Relaxed surfaces of In4BiTe2 (I41/amd)

Miller indices refer to the conventional cell with roughly a = 9.9 Å, c = 9.7 Å. A slab's termination, or an adsorbate's site, needn't be the most stable one. Unless it was free, the lattice is the bulk crystal's, which may come from another functional.

A (103) slab with CO2H added as an adsorbate (12 Bi, 1 C, 1 H, 48 In, 2 O and 24 Te atoms), relaxed in RPBE with the first 55 atoms held:
88
Lattice="16.6273 0 0 6.057 19.1353 0 0 0 23.8965" pbc="T T F"
Te 3.114 1.614 5.895
In 16.012 8.058 6.315
In 19.05 17.684 6.382
Te 10.645 9.734 6.863
Bi 11.539 4.357 7.097
Te 6.995 0.43 7.292
Te 15.339 0.729 7.393
Te 16.767 4.991 7.358
Bi 14.347 13.857 7.394
Te 19.611 14.654 7.45
Te 18.21 10.147 7.471
In 2.727 6.985 7.614
In 5.741 16.669 7.585
In 5.126 2.821 7.708
In 10.171 18.631 7.731
In 9.95 1.613 7.802
In 14.824 17.001 7.781
In 14.282 3.458 7.899
Bi 5.726 5.788 7.866
In 11.943 7.24 7.939
In 13.156 11.074 7.874
In 17.172 12.953 7.909
Bi 8.897 15.874 7.911
In 1.229 2.25 8.088
In 8.006 8.556 8.313
In 9.131 12.282 8.28
In 20.258 12.007 8.988
Te 14.4 8.6 9.125
Te 17.429 18.167 9.125
In 8.42 5.23 9.465
In 11.448 14.797 9.465
Bi 3.444 1.541 10.305
Bi 6.473 11.109 10.305
In 13.989 0.127 10.571
In 11.739 4.179 10.614
In 15.911 6.198 10.571
In 17.018 9.694 10.571
In 14.768 13.746 10.614
In 18.94 15.766 10.571
Te 9.115 2.378 10.698
Te 2.316 7.162 10.698
Te 10.629 7.162 10.698
Te 12.144 11.946 10.698
Te 5.344 16.729 10.698
Te 13.658 16.729 10.698
In 6.491 0.577 10.782
In 4.241 4.629 10.826
In 5.348 8.125 10.826
In 9.519 10.145 10.782
In 7.27 14.197 10.826
In 8.376 17.693 10.826
Bi 14.786 3.214 11.091
Bi 17.815 12.782 11.091
In 12.839 9.094 11.932
In 15.868 18.662 11.932
Te 6.882 5.613 12.431
In 4.039 11.798 12.494
Te 9.497 15.34 12.743
In 16.122 15.455 13.001
In 15.271 11.642 13.175
In 3.909 1.569 13.437
Bi 15.432 8.263 13.441
In 16.917 2.989 13.47
In 8.281 3.106 13.535
In 7.151 10.644 13.504
In 13.893 5.539 13.563
In 9.456 6.857 13.585
In 11.088 12.857 13.614
Bi 18.93 18.285 13.592
In 12.233 16.658 13.663
In 21.86 17.438 13.696
In 13.244 2.114 13.754
In 18.527 7.345 13.769
Te 4.642 9.025 13.92
Bi 10.022 9.944 13.968
Te 2.885 4.299 14.096
Te 1.297 0.387 14.184
Te 11.084 4.264 14.155
Bi 6.62 0.584 14.252
Te 13.728 14.082 14.523
In 7.139 15.452 14.72
Te 5.811 12.86 14.807
In 5.37 6.165 15.207
Te 15.015 3.599 15.578
O 9.672 15.484 16.638
C 8.461 15.591 16.595
O 7.703 15.819 17.719
H 8.325 15.867 18.48

A (001) slab (6 Bi, 24 In and 12 Te atoms), relaxed in r2SCAN+rVV10 with the first 17 atoms held:
42
Lattice="9.7043 0 0 0 9.7043 0 0 0 28.3702" pbc="T T F"
In 1.785 2.426 11.522
In 7.919 2.426 11.522
Bi 4.852 2.426 12.039
In 4.852 5.493 12.556
In 4.852 9.063 12.556
Te 2.426 7.278 13.241
Te 7.278 7.278 13.241
In 0 5.493 13.927
In 0 9.063 13.927
Bi 0 2.426 14.443
In 3.067 2.426 14.96
In 6.637 2.426 14.96
Te 4.852 0 15.646
Te 4.852 4.852 15.646
In 3.067 7.278 16.331
In 6.637 7.278 16.331
Bi 0 7.278 16.848
Bi 0 7.278 7.186
In 0 0.539 7.967
In 0 4.313 7.967
Te 2.388 2.426 8.263
Te 7.316 2.426 8.263
In 4.852 0.703 9.205
In 4.852 4.149 9.205
In 1.75 7.278 9.705
In 7.955 7.278 9.705
Bi 4.852 7.278 9.854
Te 0 4.958 10.896
Te 0 9.598 10.896
In 0 0.578 17.705
In 0 4.274 17.705
Te 2.47 2.426 18.093
Te 7.234 2.426 18.093
In 4.852 0.556 18.603
In 4.852 4.296 18.603
Bi 4.852 7.278 19.274
In 1.726 7.278 19.642
In 7.978 7.278 19.642
Te 0 4.937 20.711
Te 0 9.62 20.711
In 1.988 2.426 21.159
In 7.716 2.426 21.159

A (101) slab (8 Bi, 32 In and 16 Te atoms), relaxed in r2SCAN+rVV10 with the first 18 atoms held:
56
Lattice="8.3793 0 0 -2.8595 15.8235 0 0 0 28.1224" pbc="T T F"
In 2.095 4.464 12.389
In 4.855 12.375 12.389
In 1.457 0.249 12.84
In 6.285 5.25 12.84
In 4.217 8.161 12.84
In 0.665 13.162 12.84
Bi 7.764 2.539 13.207
Bi 2.145 10.451 13.207
Te 4.289 0.071 14.061
Te -1.33 7.983 14.061
Bi 3.574 5.515 14.915
Bi -2.045 13.426 14.915
In 5.054 2.803 15.282
In 1.502 7.804 15.282
In -0.565 10.715 15.282
In 4.262 15.716 15.282
In 0.864 3.59 15.733
In 3.624 11.501 15.733
Te 2.415 4.612 7.135
Bi 1.081 9.693 8.047
Bi 6.835 1.76 8.182
In -1.404 11.801 8.413
In 5.01 14.454 8.381
In 6.666 7.723 8.579
In 0.634 15.327 8.665
In 4.639 3.726 8.825
In 2.172 7.012 8.806
In 0.727 3.34 9.105
In 2.62 10.889 10.193
Te 5.487 10.06 10.405
Te 4.41 6.124 10.539
Te 2.839 13.891 10.476
Te 2.988 2.035 10.635
Te 0.08 5.873 10.551
Te -1.301 13.977 10.686
In 6 1.106 11.11
In -0.061 8.965 11.397
In 0.161 14.912 16.726
In 5.339 6.948 17.013
Te 1.4 9.9 17.436
Te -0.029 6.018 17.488
Te 6.928 1.929 17.583
Te 2.88 2.18 17.572
Te 5.64 9.985 17.646
Te 2.992 13.817 17.717
In 5.859 12.987 17.93
In 2.232 4.714 19.018
In 0.787 1.042 19.317
In 6.7 4.327 19.298
In 4.672 0.33 19.544
In -0.535 8.55 19.457
In 3.469 9.423 19.742
In 1.503 12.076 19.709
Bi 4.503 6.293 19.941
Bi -0.981 14.184 20.075
Te 0.544 3.441 20.987

A (210) slab (10 Bi, 40 In and 20 Te atoms), relaxed in r2SCAN+rVV10 with the first 24 atoms held:
70
Lattice="9.6178 0 0 0 21.6995 0 0 0 24.7364" pbc="T T F"
Te 0 2.17 10.485
Te 4.809 13.02 10.485
In 3.09 1.597 10.772
In 1.719 12.446 10.772
In 0.686 5.138 10.997
In 4.123 15.988 10.997
Bi 6.011 0 11.57
Te 7.213 5.425 11.57
Bi 8.416 10.85 11.57
Te 7.213 16.275 11.57
In 4.123 5.712 12.143
In 0.686 16.561 12.143
In 1.719 9.253 12.368
In 3.09 20.103 12.368
Te 4.809 8.68 12.655
Te 0 19.53 12.655
In 7.899 8.106 12.942
In 6.528 18.956 12.942
In 8.932 0.798 13.167
In 5.495 11.648 13.167
Te 2.404 1.085 13.74
Bi 1.202 6.51 13.74
Te 2.404 11.935 13.74
Bi 3.607 17.36 13.74
Te 6.854 3.597 7.469
Bi 5.929 8.487 7.55
Te 7.573 14.447 7.469
Bi 8.498 19.336 7.55
In 0.353 3.448 7.578
In 4.456 14.298 7.578
Te 0.328 6.604 8.463
Te 4.481 17.453 8.463
In 7.118 6.117 8.68
In 9.003 9.485 8.672
In 7.308 16.966 8.68
In 5.424 20.335 8.672
In 3.555 7.239 8.821
In 1.254 18.089 8.821
Te 2.439 9.862 9.497
Te 2.37 20.712 9.497
Bi 3.487 4.354 9.626
Bi 1.322 15.204 9.626
In 5.53 10.104 10.037
In 8.897 20.954 10.037
In 6.479 2.795 10.242
In 7.948 13.645 10.242
In 5.526 1.169 14.461
In 8.002 4.705 14.54
In 8.901 12.019 14.461
In 6.425 15.554 14.54
Te 4.884 4.172 14.731
Te 9.543 15.021 14.731
In 1.758 3.687 15.252
In 3.051 14.537 15.252
In 4.139 7.282 15.428
In 0.67 18.132 15.428
Te 7.266 7.507 15.814
Te 7.161 18.357 15.814
Bi 8.402 1.832 15.925
Bi 6.025 12.682 15.925
In 3.526 10.374 16.142
In 1.283 21.224 16.142
In 0.65 7.697 16.76
In 4.159 18.547 16.76
Te 0.461 10.78 16.97
Te 4.348 21.63 16.97
In 5.723 2.809 17.5
In 7.054 10.056 17.522
In 8.704 13.658 17.5
In 7.372 20.906 17.522

A (112) slab (6 Bi, 24 In and 12 Te atoms), relaxed in r2SCAN+rVV10 with the first 14 atoms held:
42
Lattice="8.3793 0 0 0 13.7239 0 0 0 25.4283" pbc="T T F"
In 0.516 6.409 11.168
In 4.705 7.315 11.168
Te 1.28 3.431 11.469
Te 5.47 10.293 11.469
In 2.045 0.453 11.771
In 6.235 13.271 11.771
In 6.828 3.884 12.617
In 2.638 9.84 12.617
Bi 4.755 1.715 13.439
Te 2.66 6.862 13.439
Te 6.85 6.862 13.439
Bi 0.565 12.008 13.439
In 2.683 3.884 14.26
In 6.872 9.84 14.26
In 2.152 0.421 7.114
In 6.342 13.303 7.114
Te 2.316 3.595 7.447
Te 6.505 10.129 7.447
In 3.745 6.363 7.82
In 7.934 7.361 7.82
In 8.216 2.951 8.864
In 4.026 10.773 8.864
Te 4.161 0.021 9.457
Te 8.351 13.703 9.457
Bi 6.203 5.138 9.564
Bi 2.014 8.586 9.564
In 3.934 3.068 9.89
In 8.124 10.656 9.89
In 8.37 0.48 15.428
In 4.181 13.244 15.428
Te 8.284 3.446 15.555
Te 4.095 10.278 15.555
In 0.649 6.591 15.778
In 4.839 7.133 15.778
In 5.501 2.732 16.188
In 1.311 10.992 16.188
Bi 3.53 4.642 17.097
Bi 7.719 9.082 17.097
Te 6.281 0.153 17.425
Te 2.091 13.571 17.425
In 1.236 2.778 18.349
In 5.426 10.946 18.349

A (211) slab (6 Bi, 24 In and 12 Te atoms), relaxed in r2SCAN+rVV10 with the first 16 atoms held:
42
Lattice="8.3793 0 0 -0.0997 13.6626 0 0 0 26.0661" pbc="T T F"
In 3.425 5.137 10.925
In -0.072 11.518 11.186
Te 2.76 10.298 11.37
In 5.592 9.078 11.555
In 2.194 1.797 11.816
In 1.358 7.657 12.38
In 6.384 2.252 12.6
Bi 0.715 4.328 12.854
Te 0.05 0.061 13.348
Te 4.239 0.061 13.348
Te 4.19 6.893 13.348
Bi 7.664 9.457 13.843
In 1.995 11.533 14.096
In 7.022 6.128 14.316
In 6.185 11.988 14.88
In 2.787 4.707 15.142
Te 7.994 3.213 7.321
In 5.054 4.392 7.353
In 2.502 2.209 7.453
In 7.786 8.682 8.112
In 3.459 9.062 8.479
In 7.133 0.842 8.927
Bi 6.277 11.414 8.971
Te 5.614 6.904 9.315
Te 1.57 0.038 9.494
Te 1.435 6.841 9.455
Bi 4.757 2.525 10.033
In 7.618 4.616 9.988
In 4.167 12.8 10.495
In 0.079 2.539 15.312
Te 5.511 3.449 15.439
In 4.511 9.04 15.686
In 3.941 0.956 16.288
In 0.405 9.283 16.664
Te 2.357 7.058 17.022
In 8.223 5.391 17.13
Bi 2.454 11.6 17.071
In 0.617 0.12 17.383
Te 6.12 13.183 17.522
Te 6.419 7.754 17.714
Bi 2.007 2.724 17.774
In 4.653 5.138 18.169

A (312) slab (8 Bi, 32 In and 16 Te atoms), relaxed in r2SCAN+rVV10 with the first 20 atoms held:
56
Lattice="8.3793 0 0 2.6602 20.8923 0 0 0 25.8871" pbc="T T F"
In 6.285 0.893 10.896
In 9.782 15.925 11.452
Te 2.81 9.784 11.65
Te 6.999 9.784 11.65
In 4.217 3.644 11.848
In 7.714 18.675 12.404
In 5.547 14.686 12.532
In 4.855 7.775 12.8
Bi 3.574 0.465 12.944
Te 7.049 3.077 12.944
Bi 2.145 5.688 12.944
Te 8.379 13.523 12.944
In 3.525 19.271 13.087
In 2.832 12.36 13.356
In 9.044 8.37 13.483
In 1.502 2.509 14.039
Te 5.57 17.261 14.237
Te 9.759 17.261 14.237
In 6.977 11.121 14.435
In 7.814 5.26 14.991
In 2.247 3.821 7.422
In 10.517 20.426 7.427
In 6.056 4.269 7.738
Te 5.08 9.542 7.817
Te 5.101 19.377 7.825
Bi 1.053 6.747 8.001
In 7.958 18.37 8.108
Te 8.348 2.453 8.895
Te 4.223 2.24 9.15
In 7.229 8.232 9.193
In 3.33 7.866 9.407
In 4.225 17.224 9.683
In 4.949 11.349 10.149
In 1.863 0.334 10.172
Te 5.58 6.097 10.39
In 9.19 12.012 10.357
Bi 3.574 14.028 10.389
Te 7.02 16.481 10.445
Bi 10.203 19.126 10.449
In 8.596 4.995 10.563
In 5.874 1.031 15.106
Bi 4.825 13.404 15.318
Bi 6.185 7.857 15.438
Te 1.355 10.446 15.405
In 3.769 5.649 15.616
In 7.749 15.236 15.59
In 5.933 19.859 15.61
Te 0.469 0.013 15.758
In 4.286 10.359 16.198
In 3.5 16.103 16.162
Te 5.573 3.552 16.696
Te 1.352 3.992 16.835
In 10.175 18.499 17.004
Bi 7.788 20.191 17.818
In 3.319 1.902 17.855
In 7.795 1.798 18.176

A (100) slab (6 Bi, 24 In and 12 Te atoms), relaxed in r2SCAN+rVV10 with the first 14 atoms held:
42
Lattice="9.6178 0 0 0 9.7043 0 0 0 28.3755" pbc="T T F"
Te 7.213 2.426 12.082
Te 2.404 7.278 12.082
In 4.123 2.426 12.723
In 5.495 7.278 12.723
Te 4.809 0 14.508
In 7.899 0.641 14.508
Bi 1.202 2.426 14.508
In 7.899 4.211 14.508
Te 4.809 4.852 14.508
In 1.719 5.493 14.508
Bi 8.416 7.278 14.508
In 1.719 9.063 14.508
In 4.123 2.426 16.293
In 5.495 7.278 16.293
Te 6.842 2.426 7.553
Te 2.776 7.278 7.553
In 0.281 2.426 7.747
In 9.337 7.278 7.747
In 6.584 0.586 9.751
Bi 3.548 2.426 9.816
In 6.584 4.266 9.751
In 3.034 5.438 9.751
Bi 6.07 7.278 9.816
In 3.034 9.118 9.751
Te 0 0 9.87
Te 0 4.852 9.87
In 0.817 2.426 11.443
In 8.8 7.278 11.443
Te 7.197 2.426 16.886
Te 2.421 7.278 16.886
In 0.709 2.426 17.753
In 8.909 7.278 17.753
Bi 3.618 2.426 19.271
Bi 6 7.278 19.271
In 6.541 0.742 19.438
In 6.541 4.111 19.438
In 3.077 5.594 19.438
In 3.077 8.963 19.438
Te 0 0 19.65
Te 0 4.852 19.65
In 1.164 2.426 21.381
In 8.454 7.278 21.381

A (411) slab (10 Bi, 40 In and 20 Te atoms), relaxed in r2SCAN+rVV10 with the first 28 atoms held:
70
Lattice="13.663 0 0 -6.7092 14.4984 0 0 0 26.969" pbc="T T F"
Bi 2.569 4.052 11.321
In -2.145 9.132 11.411
Te 6.831 3.248 11.607
In -4.565 11.862 11.802
Bi 11.094 2.443 11.893
In 0.755 1.672 12.166
In 8.551 0.754 12.492
In 4.687 9.561 12.619
Te 3.385 0.029 12.75
Te 0.031 7.278 12.75
Te 6.862 7.278 12.75
In 9.037 4.996 12.88
In 5.173 13.802 13.008
In -0.694 12.884 13.334
Bi 2.631 12.114 13.607
In 4.626 2.695 13.698
Te 6.893 11.309 13.893
In 2.206 5.425 14.089
Bi -2.508 10.504 14.179
In 0.816 9.733 14.453
In 8.613 8.815 14.779
In 11.457 3.124 14.906
Te -0.031 0.841 15.036
Te 6.801 0.841 15.036
Te 3.446 8.09 15.036
In -4.565 13.057 15.167
In -1.72 7.365 15.294
In 6.077 6.447 15.62
In 2.521 9.273 7.288
In -2.031 7.593 7.98
Te 0.052 5.424 8.299
In -1.56 12.138 8.379
Te 3.698 11.904 8.593
In 11.067 0.393 9.134
Te 0.064 9.607 9.299
Bi -4.076 10.366 9.389
In 9.258 3.532 9.463
In 7.669 7.916 9.738
Bi 4.291 8.062 9.709
In 6.111 10.855 10.069
In 4.526 1.496 10.195
In 1.607 6.964 10.17
Te 0.086 13.782 10.465
Te 6.911 13.788 10.535
Te 10.253 6.372 10.583
In 1.873 11.41 10.769
In -0.821 4.811 11.02
In 5.065 5.618 11.164
Bi 9.473 5.559 15.711
Te 0.029 4.88 16.066
In 5.046 10.558 16.184
In 2.578 13.786 16.161
Bi 4.285 4.034 16.357
In 1.789 2.481 16.722
In 7.449 3.25 16.95
In -1.626 11.211 17.065
Te 7.11 8.726 17.303
Te 10.282 1.793 17.519
In 2.395 6.494 17.534
In 12.689 0.116 17.728
Te -0.516 8.643 17.672
Bi -3.584 13.247 17.899
In 5.66 0.729 17.952
In 2.305 9.846 18.026
Te 0.778 12.583 18.195
Bi 5.092 12.1 18.743
In -1.418 4.031 18.806
In 8.032 11.091 19.146
Te 0.714 1.774 19.277
In 2.918 14.164 19.89

A (411) slab (16 Bi, 64 In and 32 Te atoms), relaxed in r2SCAN+rVV10 with the first 28 atoms held:
112
Lattice="13.663 0 0 -6.7092 14.4984 0 0 0 33.8275" pbc="T T F"
In 8.613 8.815 14.779
In 11.457 3.124 14.906
Te -0.031 0.841 15.036
Te 6.801 0.841 15.036
Te 3.446 8.09 15.036
In -4.565 13.057 15.167
In -1.72 7.365 15.294
In 6.077 6.447 15.62
Bi 9.401 5.676 15.893
In 4.687 10.756 15.984
Te 0 4.872 16.179
In 2.267 13.486 16.375
Bi 4.262 4.067 16.465
In 7.586 3.296 16.739
In 1.72 2.378 17.065
In -2.145 11.185 17.192
Te 10.217 1.653 17.322
Te 0.031 8.902 17.322
Te 6.862 8.902 17.322
In 2.206 6.619 17.453
In 5.05 0.928 17.58
In 12.847 0.01 17.906
Bi -4.201 13.737 18.18
In 11.457 4.319 18.27
Te 0.061 12.933 18.465
In 9.037 7.048 18.661
Bi 4.323 12.128 18.751
In 7.647 11.357 19.025
In 2.279 9.201 7.22
In -1.938 6.664 7.656
In -1.632 11.697 8.322
Te 0.029 4.57 8.784
Te 3.474 11.572 8.768
Te -0.249 8.995 9.103
In 9.505 3.042 9.305
Bi 4.295 7.642 9.266
Bi -4.558 10.814 9.351
In 3.34 14.372 9.677
In 7.409 8.213 9.764
In 4.558 1.222 10.073
In 1.697 6.519 10.143
Te 10.008 6.416 10.357
In 5.918 11.006 10.51
Te -0.147 13.243 10.515
Te 6.315 13.935 10.525
In -2.601 9.107 10.944
In 5.259 5.484 11.032
In 1.607 10.656 10.967
Te 6.998 3.057 11.199
In -1.285 4.988 11.248
Bi 2.833 3.95 11.684
In -4.379 11.86 12.034
In 0.588 1.803 12.132
Bi 11.069 2.532 12.07
In 4.282 9.088 12.099
In 8.488 0.464 12.378
Te 0.097 7.071 12.694
Te 6.828 7.36 12.725
Te 3.285 0.062 12.751
In 8.947 4.858 12.824
In 5.275 13.706 13.228
In -0.898 12.88 13.372
In 4.823 2.714 13.666
Bi 2.773 12.235 13.709
Bi -2.434 10.227 13.76
Te 6.991 11.339 13.896
In 2.191 5.433 14.158
In 0.877 9.756 14.296
In 1.82 10.465 19.169
Te 6.86 2.367 19.584
Te -0.101 2.467 19.589
In 4.579 4.573 19.627
In 9.068 0.06 19.744
Te -3.329 9.829 19.73
In 4.882 8.823 19.87
In -0.617 7.946 20.102
Bi 2.331 6.862 20.432
In -1.693 12.075 20.732
In 1.975 0.444 20.85
Te 6.797 6.453 20.823
Bi -2.525 5.823 21.04
In 8.556 4.021 21.468
In 0.962 4.444 21.475
Te 0.401 10.262 21.802
In 11.422 2.423 21.942
Te 3.316 2.748 21.997
In 9.339 8.22 22.045
Te 6.946 10.153 22.029
In 4.364 12.289 21.983
In 6.258 1.154 22.297
Te 6.62 14.339 22.624
Bi 9.162 0.207 22.769
In 4.867 5.447 23.034
In 3.59 8.472 23.082
Bi -2.549 13.486 23.158
In -5.155 12.198 23.338
In -1.231 6.756 23.672
Te 6.985 3.533 23.964
Te -0.386 3.866 24.029
In 1.138 12.322 24.034
In 8.124 6.322 24.354
In -1.383 10.909 24.376
In 1.801 1.584 24.537
Te 1.293 7.614 24.822
Bi -3.221 8.608 24.831
In 6.302 9.743 24.881
Te 3.817 11.322 24.949
In 2.537 4.921 25.053
Bi 5.513 7.116 25.674
In 5.709 13.847 25.681
Te 7.955 11.67 26.085
In 3.145 8.968 26.96

A (103) slab (8 Bi, 32 In and 16 Te atoms), relaxed in r2SCAN+rVV10 with the first 25 atoms held:
56
Lattice="9.7043 0 0 -4.8521 15.3302 0 0 0 26.3255" pbc="T T F"
Bi 7.278 2.722 11.416
In 2.426 9.616 11.705
In -0.641 12.852 11.686
In 5.493 12.852 11.686
Te 2.426 0.041 11.796
Te 0 7.706 11.796
Te 4.852 7.706 11.796
In 0.641 2.56 11.906
In 4.211 2.56 11.906
In 7.278 5.796 11.887
Bi 2.426 12.69 12.177
In -2.426 9.186 13.007
Te 2.426 4.648 13.318
In 7.278 0.11 13.629
Bi -2.426 11.936 14.46
In 7.278 3.5 14.749
In 0.641 6.737 14.73
In 4.211 6.737 14.73
Te 0 1.59 14.84
Te 4.852 1.59 14.84
Te 2.426 9.255 14.84
In -2.426 15.01 14.931
In 0.641 11.774 14.95
In 4.211 11.774 14.95
Bi 7.278 6.575 15.221
Te 7.278 2.369 7.107
In -2.426 12.465 7.473
Bi 2.426 9.303 8.542
Te 7.278 6.43 8.587
Te 0.195 13.962 8.671
Te 4.657 13.962 8.671
In 2.426 0.421 8.777
In -0.653 3.947 8.85
In 5.505 3.947 8.85
In -0.511 8.715 9.037
In 5.363 8.715 9.037
Bi 2.426 3.539 9.159
In 2.426 12.161 9.185
In 7.278 0.508 9.307
Te -2.426 10.814 10.137
In 2.426 6.183 10.65
In 2.426 3.012 16.184
Te 2.426 13.885 16.384
In -2.426 9.427 16.479
Bi 2.426 5.8 17.433
In -2.426 12.664 17.541
In 5.391 0.625 17.605
In 9.166 0.625 17.605
In 2.426 8.905 17.84
In -0.78 5.63 17.951
In 5.632 5.63 17.951
Te -0.143 10.762 17.981
Te 4.995 10.762 17.981
Te 7.278 2.878 18.067
Bi 2.426 0.259 18.179
In 2.426 12.334 19.085

A (310) slab (8 Bi, 32 In and 16 Te atoms), relaxed in r2SCAN+rVV10 with the first 25 atoms held:
56
Lattice="9.6178 0 0 -4.8089 15.3438 0 0 0 28.2694" pbc="T T F"
In 7.899 3.677 11.63
Te 4.809 3.069 11.833
Te 2.404 10.741 11.833
In 1.719 2.461 12.036
In -0.686 10.943 12.441
Bi 8.416 0.767 12.6
In 4.123 5.935 12.759
In -3.09 14.418 13.165
Te 7.213 6.138 13.368
Te 0 13.809 13.368
In 3.09 13.201 13.57
In 0.686 6.34 13.976
Bi -3.607 11.508 14.135
In 5.495 1.332 14.294
In 3.09 9.814 14.699
Te 2.404 1.534 14.902
Te 0 9.206 14.902
In 6.528 8.598 15.105
In 8.932 1.737 15.51
Bi 3.607 6.905 15.669
In -0.686 12.072 15.828
In 6.528 5.211 16.234
Te 0 4.603 16.436
Te 2.404 12.275 16.436
In 3.09 3.995 16.639
In 4.16 9.466 7.562
Te 1.099 9.565 7.906
In -1.887 12.699 8.612
Te 4.524 12.315 8.874
In 3.724 4.653 9.298
In 1.417 12.275 9.307
In 4.282 15.292 9.502
Bi -1.499 9.726 9.889
In -1.946 6.583 10.238
Te 4.598 7.6 10.175
In 1.616 8.262 10.43
Te -2.359 15.244 10.358
In 5.561 0.01 10.712
In 5.374 10.479 11.105
Bi 1.183 5.38 11.176
In 5.579 12.77 16.913
Bi 6.029 2.3 17.067
In 0.72 7.474 17.282
Te 9.44 0.12 17.904
Te -2.357 7.611 17.87
In 2.756 1.267 18.041
In 1.475 14.712 17.957
Bi -1.39 13.549 18.331
In 4.228 8.108 18.678
In -1.239 10.396 18.651
In 8.551 2.997 18.955
In 2.404 11.309 19.229
Te 5.268 10.932 19.253
Bi 1.061 8.864 19.888
Te 2.001 13.678 20.645
In 5.127 13.877 20.626

A (314) slab (12 Bi, 48 In and 24 Te atoms), relaxed in r2SCAN+rVV10 with the first 34 atoms held:
84
Lattice="8.3793 0 0 2.8595 28.5556 0 0 0 27.5918" pbc="T T F"
In 9.094 24.235 11.345
In 4.068 7.297 11.462
In 4.904 25.106 11.595
Bi 1.995 4.986 11.653
Te 2.71 13.774 12.126
Te 4.14 28.052 12.126
Bi 3.425 22.562 12.6
In 0.516 2.441 12.658
In 9.732 20.251 12.791
In 4.705 3.313 12.908
In 8.302 6.844 13.041
Te 4.09 9.933 13.073
Te 8.28 9.933 13.073
In 8.257 13.022 13.104
In 3.475 16.553 13.237
In 9.687 28.171 13.354
In 7.664 17.424 13.487
Bi 7.615 25.86 13.546
Te 5.47 6.092 14.019
Te 6.9 20.37 14.019
Bi 6.185 14.88 14.492
In 6.135 23.315 14.551
In 4.112 12.569 14.684
In 10.325 24.186 14.801
In 5.542 27.718 14.934
Te 2.66 2.251 14.965
Te 6.85 2.251 14.965
In 2.638 5.34 14.997
In 6.235 8.871 15.13
In 4.068 20.489 15.247
In 2.045 9.742 15.38
Bi 1.995 18.178 15.439
Te 1.28 12.688 15.912
Te 2.71 26.965 15.912
In 5.052 26.252 7.205
Bi 4.305 20.373 7.687
Te 3.442 15.364 8.115
In 6.295 22.92 8.061
Te 2.172 0.861 8.273
In 7.193 18.884 8.681
In 3.508 18.035 9.162
Te 2.83 25.066 9.19
In 3.706 3.277 9.464
Te 7.042 25.668 9.512
In 10.974 28.127 9.489
In 2.924 22.116 9.591
Te 6.387 7.628 9.86
In 9.46 15.066 9.876
Bi 7.35 12.933 9.986
Te 8.344 21.572 9.971
In 5.042 14.634 10.39
In 6.582 28.348 10.438
Bi 6.086 1.503 10.8
In 2.055 10.876 10.835
In 7.135 4.856 10.87
In 6.181 10.343 10.934
Te 5.604 17.452 11.136
Te 9.743 17.767 11.105
In 5.628 20.663 11.292
In 7.017 4.867 16.305
Bi 8.889 7.154 16.254
In 8.154 26.256 16.507
In 9.756 15.549 16.75
In 6.867 13.129 16.888
Te 4.12 23.005 16.859
In 4.73 1.847 17.044
In 5.792 16.449 17.007
In 3.886 7.37 17.105
In 8.723 20.243 17.07
Te 8.249 23.297 17.062
Bi 5.083 10.846 17.204
In 0.793 1.085 17.313
Te 5.848 19.308 17.825
Te 4.794 4.567 18.064
Bi 6.488 27.929 18.244
In 3.046 18.471 18.323
In 4.072 25.745 18.417
In 2.793 12.473 18.679
Te 3.596 15.547 18.684
Te 7.759 15.247 18.824
In 6.094 22.281 19.15
In 10.484 23.214 19.18
Bi 9.789 20.246 19.914
In 7.379 18.142 20.325

A (110) slab (4 Bi, 16 In and 8 Te atoms), relaxed in r2SCAN+rVV10 with the first 11 atoms held:
28
Lattice="8.3793 0 0 -2.8595 7.8763 0 0 0 26.9217" pbc="T T F"
In -0.665 4.239 11.923
In 4.755 7.575 11.923
Te 1.38 1.969 12.376
Te 5.57 1.969 12.376
In 3.525 4.239 12.83
In 0.565 7.575 12.83
Bi -2.145 5.907 14.092
In 1.358 1.147 15.354
In 5.592 2.791 15.354
Te 4.19 0 15.807
Te 2.76 3.938 15.807
Bi 3.475 1.969 7.576
In 4.233 4.786 8.803
In -0.143 7.029 8.803
Te -1.27 3.973 8.936
Te 5.36 7.841 8.936
In 5.632 1.359 9.463
In 1.318 2.579 9.463
Bi 2.045 5.907 10.659
In -0.055 5.036 16.284
In 4.145 6.778 16.284
Bi -0.715 1.969 17.376
In 4.747 0.497 18.876
In 2.202 3.441 18.876
Te 0.009 5.812 19.148
Te 4.081 6.003 19.148
In 0.817 0.163 19.651
In 6.132 3.775 19.651
